Relaxed structures: Ca2AgAl7

In Ca2AgAl7, every Ag atom was replaced by Cu, Cd or Au. Each began in the structure of Ca2AgAl7, and the atoms and the lattice relaxed within its symmetry.

Ca2AgAl7 (P4mm), relaxed in SG4 (VASP):
{"group": "P4mm", "cell": {"a": 4.184, "c": 11.586}, "sites": [["Ag", "1a", 0, 0, 0.3856], ["Al", "1a", 0, 0, 0.604], ["Al", "1b", 0.5, 0.5, 0.1071], ["Al", "1b", 0.5, 0.5, 0.8875], ["Al", "2c", 0, 0.5, 0.2485], ["Al", "2c", 0, 0.5, 0.7468], ["Ca", "1a", 0, 0, 0.9979], ["Ca", "1b", 0.5, 0.5, 0.4987]]}

Ca2AgAl7 (P4mm), relaxed in LDA (Quantum ESPRESSO):
{"group": "P4mm", "cell": {"a": 4.139, "c": 11.438}, "sites": [["Ag", "1a", 0, 0, 0.3855], ["Al", "1a", 0, 0, 0.6034], ["Al", "1b", 0.5, 0.5, 0.1072], ["Al", "1b", 0.5, 0.5, 0.8876], ["Al", "2c", 0, 0.5, 0.2491], ["Al", "2c", 0, 0.5, 0.7467], ["Ca", "1a", 0, 0, 0.9979], ["Ca", "1b", 0.5, 0.5, 0.4985]]}

Ca2AgAl7 (P4mm), relaxed in BLYP (SIESTA):
{"group": "P4mm", "cell": {"a": 4.313, "c": 11.866}, "sites": [["Ag", "1a", 0, 0, 0.3877], ["Al", "1a", 0, 0, 0.608], ["Al", "1b", 0.5, 0.5, 0.1066], ["Al", "1b", 0.5, 0.5, 0.8872], ["Al", "2c", 0, 0.5, 0.2461], ["Al", "2c", 0, 0.5, 0.7485], ["Ca", "1a", 0, 0, 0.9952], ["Ca", "1b", 0.5, 0.5, 0.4977]]}

Ca2CuAl7 (P4mm), relaxed in SG4 (VASP):
{"group": "P4mm", "cell": {"a": 4.148, "c": 11.346}, "sites": [["Al", "1a", 0, 0, 0.5932], ["Al", "1b", 0.5, 0.5, 0.1118], ["Al", "1b", 0.5, 0.5, 0.8873], ["Al", "2c", 0, 0.5, 0.2597], ["Al", "2c", 0, 0.5, 0.7423], ["Ca", "1a", 0, 0, 0.0014], ["Ca", "1b", 0.5, 0.5, 0.4922], ["Cu", "1a", 0, 0, 0.3814]]}

Ca2CuAl7 (P4mm), relaxed in LDA (Quantum ESPRESSO):
{"group": "P4mm", "cell": {"a": 4.102, "c": 11.184}, "sites": [["Al", "1a", 0, 0, 0.5918], ["Al", "1b", 0.5, 0.5, 0.1121], ["Al", "1b", 0.5, 0.5, 0.8874], ["Al", "2c", 0, 0.5, 0.2609], ["Al", "2c", 0, 0.5, 0.7418], ["Ca", "1a", 0, 0, 0.0022], ["Ca", "1b", 0.5, 0.5, 0.4919], ["Cu", "1a", 0, 0, 0.3807]]}

Ca2CuAl7 (P4mm), relaxed in r2SCAN+SOC (our DFT code):
{"group": "P4mm", "cell": {"a": 4.174, "c": 11.359}, "sites": [["Al", "1a", 0, 0, 0.5941], ["Al", "1b", 0.5, 0.5, 0.1125], ["Al", "1b", 0.5, 0.5, 0.8867], ["Al", "2c", 0, 0.5, 0.2595], ["Al", "2c", 0, 0.5, 0.7426], ["Ca", "1a", 0, 0, 0.0024], ["Ca", "1b", 0.5, 0.5, 0.4908], ["Cu", "1a", 0, 0, 0.3809]]}

Ca2CuAl7 (P4mm), relaxed in HSE06 (our DFT code):
{"group": "P4mm", "cell": {"a": 4.18, "c": 11.433}, "sites": [["Al", "1a", 0, 0, 0.5961], ["Al", "1b", 0.5, 0.5, 0.1115], ["Al", "1b", 0.5, 0.5, 0.887], ["Al", "2c", 0, 0.5, 0.2572], ["Al", "2c", 0, 0.5, 0.7436], ["Ca", "1a", 0, 0, 0.0014], ["Ca", "1b", 0.5, 0.5, 0.4916], ["Cu", "1a", 0, 0, 0.3822]]}

Ca2CdAl7 (P4mm), relaxed in PBEsol (our DFT code):
{"group": "P4mm", "cell": {"a": 4.271, "c": 11.477}, "sites": [["Al", "1a", 0, 0, 0.6128], ["Al", "1b", 0.5, 0.5, 0.1053], ["Al", "1b", 0.5, 0.5, 0.8842], ["Al", "2c", 0, 0.5, 0.2408], ["Al", "2c", 0, 0.5, 0.749], ["Ca", "1a", 0, 0, 0.9945], ["Ca", "1b", 0.5, 0.5, 0.5069], ["Cd", "1a", 0, 0, 0.388]]}

Ca2CdAl7 (P4mm), relaxed in SG4 (VASP):
{"group": "P4mm", "cell": {"a": 4.269, "c": 11.493}, "sites": [["Al", "1a", 0, 0, 0.6133], ["Al", "1b", 0.5, 0.5, 0.1051], ["Al", "1b", 0.5, 0.5, 0.8843], ["Al", "2c", 0, 0.5, 0.2404], ["Al", "2c", 0, 0.5, 0.7492], ["Ca", "1a", 0, 0, 0.9944], ["Ca", "1b", 0.5, 0.5, 0.5071], ["Cd", "1a", 0, 0, 0.3881]]}

Ca2CdAl7 (P4mm), relaxed in LDA (Quantum ESPRESSO):
{"group": "P4mm", "cell": {"a": 4.211, "c": 11.364}, "sites": [["Al", "1a", 0, 0, 0.6119], ["Al", "1b", 0.5, 0.5, 0.1052], ["Al", "1b", 0.5, 0.5, 0.8849], ["Al", "2c", 0, 0.5, 0.2415], ["Al", "2c", 0, 0.5, 0.7489], ["Ca", "1a", 0, 0, 0.9946], ["Ca", "1b", 0.5, 0.5, 0.5059], ["Cd", "1a", 0, 0, 0.3881]]}

Ca2CdAl7 (P4mm), relaxed in r2SCAN+SOC (our DFT code):
{"group": "P4mm", "cell": {"a": 4.298, "c": 11.505}, "sites": [["Al", "1a", 0, 0, 0.614], ["Al", "1b", 0.5, 0.5, 0.1057], ["Al", "1b", 0.5, 0.5, 0.8837], ["Al", "2c", 0, 0.5, 0.2405], ["Al", "2c", 0, 0.5, 0.7493], ["Ca", "1a", 0, 0, 0.9945], ["Ca", "1b", 0.5, 0.5, 0.5062], ["Cd", "1a", 0, 0, 0.3878]]}

Ca2CdAl7 (P4mm), relaxed in HSE06 (our DFT code):
{"group": "P4mm", "cell": {"a": 4.312, "c": 11.542}, "sites": [["Al", "1a", 0, 0, 0.6149], ["Al", "1b", 0.5, 0.5, 0.1051], ["Al", "1b", 0.5, 0.5, 0.8837], ["Al", "2c", 0, 0.5, 0.2389], ["Al", "2c", 0, 0.5, 0.7498], ["Ca", "1a", 0, 0, 0.9944], ["Ca", "1b", 0.5, 0.5, 0.508], ["Cd", "1a", 0, 0, 0.3879]]}

Ca2AuAl7 (P4mm), relaxed in PBEsol (our DFT code):
{"group": "P4mm", "cell": {"a": 4.189, "c": 11.491}, "sites": [["Al", "1a", 0, 0, 0.6013], ["Al", "1b", 0.5, 0.5, 0.1085], ["Al", "1b", 0.5, 0.5, 0.887], ["Al", "2c", 0, 0.5, 0.252], ["Al", "2c", 0, 0.5, 0.7453], ["Au", "1a", 0, 0, 0.3846], ["Ca", "1a", 0, 0, 0.999], ["Ca", "1b", 0.5, 0.5, 0.4965]]}

Ca2AuAl7 (P4mm), relaxed in SG4 (VASP):
{"group": "P4mm", "cell": {"a": 4.187, "c": 11.491}, "sites": [["Al", "1a", 0, 0, 0.6013], ["Al", "1b", 0.5, 0.5, 0.1086], ["Al", "1b", 0.5, 0.5, 0.887], ["Al", "2c", 0, 0.5, 0.252], ["Al", "2c", 0, 0.5, 0.7453], ["Au", "1a", 0, 0, 0.3845], ["Ca", "1a", 0, 0, 0.999], ["Ca", "1b", 0.5, 0.5, 0.4966]]}

Ca2AuAl7 (P4mm), relaxed in LDA (Quantum ESPRESSO):
{"group": "P4mm", "cell": {"a": 4.144, "c": 11.362}, "sites": [["Al", "1a", 0, 0, 0.6014], ["Al", "1b", 0.5, 0.5, 0.1084], ["Al", "1b", 0.5, 0.5, 0.8872], ["Al", "2c", 0, 0.5, 0.2518], ["Al", "2c", 0, 0.5, 0.7455], ["Au", "1a", 0, 0, 0.3845], ["Ca", "1a", 0, 0, 0.9989], ["Ca", "1b", 0.5, 0.5, 0.4965]]}

Ca2AuAl7 (P4mm), relaxed in r2SCAN+SOC (our DFT code):
{"group": "P4mm", "cell": {"a": 4.215, "c": 11.485}, "sites": [["Al", "1a", 0, 0, 0.6017], ["Al", "1b", 0.5, 0.5, 0.1095], ["Al", "1b", 0.5, 0.5, 0.8862], ["Al", "2c", 0, 0.5, 0.2525], ["Al", "2c", 0, 0.5, 0.7453], ["Au", "1a", 0, 0, 0.3839], ["Ca", "1a", 0, 0, 0.9995], ["Ca", "1b", 0.5, 0.5, 0.495]]}

Ca2AuAl7 (P4mm), relaxed in HSE06 (our DFT code):
{"group": "P4mm", "cell": {"a": 4.219, "c": 11.547}, "sites": [["Al", "1a", 0, 0, 0.6026], ["Al", "1b", 0.5, 0.5, 0.1087], ["Al", "1b", 0.5, 0.5, 0.8865], ["Al", "2c", 0, 0.5, 0.251], ["Al", "2c", 0, 0.5, 0.7459], ["Au", "1a", 0, 0, 0.3846], ["Ca", "1a", 0, 0, 0.9991], ["Ca", "1b", 0.5, 0.5, 0.496]]}

Ca2AuAl7 (P4mm), relaxed in BLYP (SIESTA):
{"group": "P4mm", "cell": {"a": 4.314, "c": 11.749}, "sites": [["Al", "1a", 0, 0, 0.605], ["Al", "1b", 0.5, 0.5, 0.1085], ["Al", "1b", 0.5, 0.5, 0.8868], ["Al", "2c", 0, 0.5, 0.2496], ["Al", "2c", 0, 0.5, 0.7468], ["Au", "1a", 0, 0, 0.3863], ["Ca", "1a", 0, 0, 0.9971], ["Ca", "1b", 0.5, 0.5, 0.495]]}
